Relaxed structures: Pm-3n Mo3Ga(111) on Fd-3m Ge(111)

1 cell of Mo3Ga(111) on 3 of Ge(111), with [1-10] along [1-21]; the film is strained by −0.7% and −0.7% in the plane and +0.8% along its normal. The learned potential PET-MAD placed the film on the substrate, for up to three pairs of terminations. DFT then relaxed up to 6 Å on each side of the interface, with the rest of the substrate held and the rest of the film rigid, and the same atoms of each slab alone.

The interface (9 Ga, 42 Ge, 3 H and 27 Mo atoms), relaxed in r2SCAN+rVV10:
81
Lattice="0 6.9296 0 -6.0012 -3.4648 0 0 0 50.4" pbc="T T F"
H -5.991 1.156 7.466
H -1.99 1.156 7.466
H -3.99 4.621 7.466
Ge -5.992 1.157 9.008
Ge -1.992 1.157 9.008
Ge -3.992 4.622 9.008
Ge -5.993 -1.153 9.787
Ge -3.993 2.312 9.787
Ge -1.992 5.776 9.787
Ge -5.994 -1.154 12.232
Ge -3.993 2.311 12.232
Ge -1.993 5.775 12.232
Ge -3.994 0.001 13.054
Ge -5.994 3.465 13.054
Ge -1.993 3.465 13.054
Ge -4.001 0 15.503
Ge 0 0 15.503
Ge -2 3.465 15.503
Ge -4.001 -2.31 16.32
Ge -2 1.155 16.32
Ge 0 4.62 16.32
Ge -4.001 -2.31 18.769
Ge -2 1.155 18.769
Ge 0 4.62 18.769
Ge -2 -1.155 19.586
Ge -4.001 2.31 19.586
Ge 0 2.31 19.586
Ge -2 -1.155 22.036
Ge -4.001 2.31 22.036
Ge 0 2.31 22.036
Ge -4.001 0 22.853
Ge 0 0 22.853
Ge -2 3.465 22.853
Ge -3.929 -0.027 25.285
Ge -2.007 3.478 25.264
Ge -5.944 -3.398 25.386
Ge -5.966 1.146 25.957
Ge -2.003 1.201 26.163
Ge -3.878 4.659 26.287
Ge -0.395 4.369 28.333
Ge -2.423 0.691 28.545
Ge -2.934 5.158 28.614
Ge -0.32 2.05 29.471
Ge -5.05 2.622 29.513
Ge -4.478 0.182 30.363
Mo -4.168 -2.4 30.805
Mo -2.602 1.995 30.778
Mo -1.296 4.615 30.816
Ga -0.712 0.21 31.578
Mo -0.227 2.826 32.217
Mo -3.134 -0.702 32.337
Mo -4.684 1.965 32.272
Ga -2.697 3.655 32.99
Mo -5.2 -2.394 33.701
Mo -2.183 1.094 33.69
Mo -0.702 5.401 33.684
Ga -4.696 0.213 34.389
Mo -2.701 -1.528 35.118
Mo -4.201 2.81 35.128
Mo -1.184 2.817 35.129
Ga -0.699 0.206 35.843
Mo -4.691 -1.521 36.553
Mo -3.192 1.075 36.553
Mo -0.188 4.54 36.553
Ga -2.69 3.675 37.27
Mo -2.205 -0.673 37.979
Mo -0.697 1.963 37.978
Mo -5.168 2.804 37.978
Ga -4.69 0.21 38.717
Mo -4.173 -2.394 39.414
Mo -2.693 1.958 39.417
Mo -1.202 4.53 39.415
Ga -0.687 0.211 40.011
Mo -3.134 -0.587 40.879
Mo -4.776 1.957 40.882
Mo -0.154 2.729 40.879
Ga -2.686 3.676 41.539
Mo -5.198 -2.523 42.144
Mo -2.063 1.13 42.143
Mo -0.799 5.491 42.144
Ga -4.692 0.211 42.929

The strained slab of Pm-3n Mo3Ga(111) alone (9 Ga and 27 Mo atoms), relaxed in r2SCAN+rVV10:
36
Lattice="0 6.9296 0 -6.0012 -3.4648 0 0 0 25.6" pbc="T T F"
Mo -2.43 2.074 6.821
Mo -4.104 4.292 6.832
Mo -1.289 4.646 6.837
Ga -0.619 0.213 7.317
Mo -3.176 -0.749 8.026
Mo -4.514 1.897 8.029
Mo -0.144 2.897 8.025
Ga -2.61 3.663 8.948
Mo -5.149 -2.396 9.506
Mo -2.107 1.027 9.516
Mo -0.585 5.428 9.508
Ga -4.615 0.195 10.202
Mo -4.138 2.79 10.951
Mo -1.092 2.779 10.952
Mo -2.605 5.424 10.951
Ga -0.61 0.199 11.682
Mo -4.612 -1.532 12.373
Mo -3.112 1.065 12.373
Mo -0.109 4.529 12.373
Ga -2.611 3.664 13.091
Mo -2.126 -0.684 13.799
Mo -0.618 1.952 13.799
Mo -5.089 2.794 13.799
Ga -4.61 0.2 14.538
Mo -2.614 1.948 15.237
Mo -4.093 4.525 15.234
Mo -1.123 4.519 15.235
Ga -0.608 0.2 15.831
Mo -3.055 -0.598 16.699
Mo -4.697 1.946 16.703
Mo -0.075 2.718 16.699
Ga -2.606 3.665 17.359
Mo -5.118 -2.534 17.964
Mo -1.984 1.119 17.963
Mo -0.72 5.48 17.964
Ga -4.613 0.2 18.749

The interface (9 Ga, 42 Ge, 3 H and 27 Mo atoms), relaxed in r2SCAN+rVV10:
81
Lattice="0 6.9296 0 -6.0012 -3.4648 0 0 0 48" pbc="T T F"
H -5.991 1.156 6.518
H -1.99 1.156 6.518
H -3.99 4.621 6.518
Ge -5.992 1.157 8.06
Ge -1.992 1.157 8.06
Ge -3.992 4.622 8.06
Ge -5.993 -1.153 8.839
Ge -3.993 2.312 8.839
Ge -1.992 5.776 8.839
Ge -5.994 -1.154 11.284
Ge -3.993 2.311 11.284
Ge -1.993 5.775 11.284
Ge -3.994 0.001 12.107
Ge -5.994 3.465 12.107
Ge -1.993 3.465 12.107
Ge -4.001 0 14.556
Ge 0 0 14.556
Ge -2 3.465 14.556
Ge -4.001 -2.31 15.372
Ge -2 1.155 15.372
Ge 0 4.62 15.372
Ge -4.001 -2.31 17.822
Ge -2 1.155 17.822
Ge 0 4.62 17.822
Ge -2 -1.155 18.639
Ge -4.001 2.31 18.639
Ge 0 2.31 18.639
Ge -2 -1.155 21.089
Ge -4.001 2.31 21.089
Ge 0 2.31 21.089
Ge -4.001 0 21.905
Ge 0 0 21.905
Ge -2 3.465 21.905
Ge -2.041 3.438 24.349
Ge -3.983 -0.076 24.359
Ge -5.987 3.466 24.373
Ge -5.986 1.113 25.039
Ge -2.016 1.131 25.188
Ge -4.008 4.575 25.309
Ge -5.907 1.286 27.463
Ge -2.118 1.898 27.55
Ge -3.845 -2.127 27.799
Ge -1.799 -0.76 28.163
Ge -0.142 2.761 28.899
Ge -4.128 2.07 29.006
Ga -2.386 3.845 29.755
Mo -4.956 -2.508 30.14
Mo -1.924 0.932 30.109
Mo -0.313 5.339 30.265
Ga -4.301 0.053 30.929
Mo -0.835 2.7 31.63
Mo -3.844 2.738 31.693
Mo -2.31 5.392 31.755
Ga -0.336 0.15 32.355
Mo -4.37 -1.608 33.075
Mo -5.813 0.995 33.061
Mo -2.829 0.995 33.075
Ga -2.323 3.592 33.798
Mo -1.827 -0.741 34.504
Mo -0.345 1.854 34.511
Mo -4.839 2.724 34.508
Ga -4.336 0.125 35.229
Mo -2.337 1.858 35.947
Mo -3.835 4.455 35.947
Mo -0.837 4.455 35.947
Ga -0.336 0.125 36.665
Mo -5.862 -0.756 37.359
Mo -2.812 -0.755 37.359
Mo -4.336 1.886 37.359
Ga -2.335 3.59 38.117
Mo -4.839 -2.489 38.821
Mo -1.819 0.994 38.823
Mo -0.347 5.332 38.824
Ga -4.336 0.126 39.35
Mo -3.799 2.659 40.277
Mo -0.796 2.788 40.277
Mo -2.412 5.327 40.278
Ga -0.328 0.128 40.944
Mo -4.524 -1.482 41.475
Mo -2.836 0.765 41.468
Mo -5.643 1.095 41.47

The strained slab of Pm-3n Mo3Ga(111) alone (9 Ga and 27 Mo atoms), relaxed in r2SCAN+rVV10:
36
Lattice="0 6.9296 0 -6.0012 -3.4648 0 0 0 25.6" pbc="T T F"
Ga -2.268 3.467 6.87
Mo -4.85 -2.527 7.638
Mo -1.808 0.756 7.639
Mo -0.172 5.233 7.636
Ga -4.281 -0.003 8.19
Mo -0.8 2.517 8.88
Mo -3.826 2.652 8.878
Mo -2.196 5.208 8.882
Ga -0.274 -0.002 9.724
Mo -4.276 -1.719 10.351
Mo -5.763 0.856 10.354
Mo -2.792 0.852 10.352
Ga -2.277 3.46 11.039
Mo -1.788 -0.875 11.788
Mo -0.273 1.743 11.79
Mo -4.765 2.588 11.789
Ga -4.276 -0.002 12.508
Mo -2.276 1.732 13.225
Mo -3.775 4.328 13.226
Mo -0.777 4.328 13.225
Ga -0.276 -0.002 13.943
Mo -5.802 -0.882 14.637
Mo -2.751 -0.882 14.638
Mo -4.276 1.759 14.638
Ga -2.274 3.463 15.396
Mo -4.779 -2.616 16.1
Mo -1.759 0.868 16.101
Mo -0.287 5.206 16.103
Ga -4.275 -0.001 16.629
Mo -3.738 2.532 17.555
Mo -0.736 2.662 17.556
Mo -2.351 5.2 17.557
Ga -0.267 0.001 18.222
Mo -2.776 0.639 18.747
Mo -5.583 0.968 18.749
Mo -4.463 -1.609 18.754
